Relaxed crystal structures

Sr4Au2BiSb (P4/mmm), relaxed in r2SCAN+rVV10:
{"group": "P4/mmm", "cell": {"a": 5.569, "c": 7.867}, "sites": [["Sr", "4i", 0, 0.5, 0.2525], ["Bi", "1a", 0, 0, 0], ["Sb", "1d", 0.5, 0.5, 0.5], ["Au", "1c", 0.5, 0.5, 0], ["Au", "1b", 0, 0, 0.5]]}

Ba2Sr4Au3Bi3 (I4/mmm), relaxed in r2SCAN+rVV10:
{"group": "I4/mmm", "cell": {"a": 5.674, "c": 24.158}, "sites": [["Ba", "4d", 0, 0.5, 0.25], ["Sr", "8g", 0, 0.5, 0.0812], ["Bi", "2a", 0, 0, 0], ["Bi", "4e", 0, 0, 0.3395], ["Au", "2b", 0, 0, 0.5], ["Au", "4e", 0, 0, 0.1601]]}

Sr4Au2BiAs (P4/mmm), relaxed in r2SCAN+rVV10:
{"group": "P4/mmm", "cell": {"a": 5.465, "c": 7.75}, "sites": [["Sr", "4i", 0, 0.5, 0.2598], ["Bi", "1a", 0, 0, 0], ["As", "1d", 0.5, 0.5, 0.5], ["Au", "1c", 0.5, 0.5, 0], ["Au", "1b", 0, 0, 0.5]]}

Sr10Au5Bi2Sb3 (I4/mmm), relaxed in r2SCAN+rVV10:
{"group": "I4/mmm", "cell": {"a": 5.563, "c": 39.346}, "sites": [["Sr", "8g", 0, 0.5, 0.0496], ["Sr", "8g", 0, 0.5, 0.1507], ["Sr", "4d", 0, 0.5, 0.25], ["Sb", "2a", 0, 0, 0], ["Sb", "4e", 0, 0, 0.2005], ["Bi", "4e", 0, 0, 0.3999], ["Au", "2b", 0, 0, 0.5], ["Au", "4e", 0, 0, 0.1002], ["Au", "4e", 0, 0, 0.3004]]}

Sr4PtBi2 (I-42d), relaxed in r2SCAN:
{"group": "I-42d", "cell": {"a": 9.855, "c": 9.995}, "sites": [["Sr", "16e", 0.0701, 0.3126, 0.9484], ["Pt", "4a", 0, 0, 0], ["Bi", "8d", 0.3713, 0.25, 0.125]]}

Sr3LaBi3 (R3c), relaxed in r2SCAN+rVV10:
{"group": "R3c", "cell": {"a": 14.299, "c": 8.615}, "sites": [["La", "6a", 0, 0, 0.148], ["Sr", "18b", 0.2155, 0.9275, 0.2968], ["Bi", "18b", 0.8381, 0.0405, 0.4266]]}

Sr4Bi2Te (I-42d), relaxed in r2SCAN:
{"group": "I-42d", "cell": {"a": 10.119, "c": 10.115}, "sites": [["Sr", "16e", 0.0727, 0.3218, 0.9421], ["Te", "4a", 0, 0, 0], ["Bi", "8d", 0.3688, 0.25, 0.125]]}

Sr3LaBi3 (P213), relaxed in r2SCAN+rVV10:
{"group": "P2_13", "cell": {"a": 10.045}, "sites": [["La", "4a", 0.0686, 0.0686, 0.0686], ["Sr", "4a", 0.3239, 0.3239, 0.3239], ["Sr", "4a", 0.5675, 0.5675, 0.5675], ["Sr", "4a", 0.8208, 0.8208, 0.8208], ["Bi", "12b", 0.3701, 0.0001, 0.2551]]}

Sr3LuBi3 (P213), relaxed in r2SCAN+rVV10:
{"group": "P2_13", "cell": {"a": 9.855}, "sites": [["Lu", "4a", 0.068, 0.068, 0.068], ["Sr", "4a", 0.3247, 0.3247, 0.3247], ["Sr", "4a", 0.5656, 0.5656, 0.5656], ["Sr", "4a", 0.8218, 0.8218, 0.8218], ["Bi", "12b", 0.368, 0.0001, 0.2635]]}

Sr3YBi3 (P213), relaxed in r2SCAN+rVV10:
{"group": "P2_13", "cell": {"a": 9.903}, "sites": [["Y", "4a", 0.0689, 0.0689, 0.0689], ["Sr", "4a", 0.3248, 0.3248, 0.3248], ["Sr", "4a", 0.5657, 0.5657, 0.5657], ["Sr", "4a", 0.8214, 0.8214, 0.8214], ["Bi", "12b", 0.3681, 0.0003, 0.2615]]}

Sr3LuBi3 (Pnma), relaxed in r2SCAN+rVV10:
{"group": "Pnma", "cell": {"a": 13.766, "b": 4.921, "c": 15.507}, "sites": [["Sr", "4c", 0.0642, 0.25, 0.1039], ["Sr", "4c", 0.2694, 0.25, 0.2865], ["Sr", "4c", 0.3416, 0.25, 0.9988], ["Lu", "4c", 0.0515, 0.25, 0.7023], ["Bi", "4c", 0.0454, 0.25, 0.3646], ["Bi", "4c", 0.1078, 0.25, 0.8897], ["Bi", "4c", 0.2548, 0.25, 0.6287]]}

Sr3LuBi3 (R3c), relaxed in r2SCAN+rVV10:
{"group": "R3c", "cell": {"a": 14.139, "c": 8.308}, "sites": [["Lu", "6a", 0, 0, 0.148], ["Sr", "18b", 0.2142, 0.9275, 0.2949], ["Bi", "18b", 0.8452, 0.0389, 0.4255]]}

Sr3LaBi3 (Cc), relaxed in r2SCAN+rVV10:
{"group": "Cc", "cell": {"a": 10.057, "b": 14.139, "c": 8.727, "beta": 125.15}, "sites": [["La", "4a", 0.57, 0.0716, 0], ["Sr", "4a", 0.0023, -0.001, 0.1433], ["Sr", "4a", 0.6062, 0.2515, 0.3614], ["Sr", "4a", 0.8154, 0.6805, 0.4943], ["Bi", "4a", 0.9308, 0.1895, 0.3704], ["Bi", "4a", 0.3207, 0.9396, 0.6293], ["Bi", "4a", 0.7434, 0.8805, 0.2495]]}

Sr3LaBi3 (C2), relaxed in r2SCAN+rVV10:
{"group": "C2", "cell": {"a": 14.155, "b": 10.042, "c": 10.05, "beta": 134.75}, "sites": [["La", "4c", 0.07, 0.07, 0.2536], ["Sr", "4c", 0.5664, 0.9329, 0.3869], ["Sr", "4c", 0.3219, 0.3215, 0.2501], ["Sr", "4c", 0.8229, 0.6767, 0.8957], ["Bi", "2a", 0, 0.3648, 0], ["Bi", "2b", 0, 0.1255, 0.5], ["Bi", "4c", 0.2409, 0.0018, 0.1204], ["Bi", "4c", 0.3696, 0.2537, 0.6209]]}
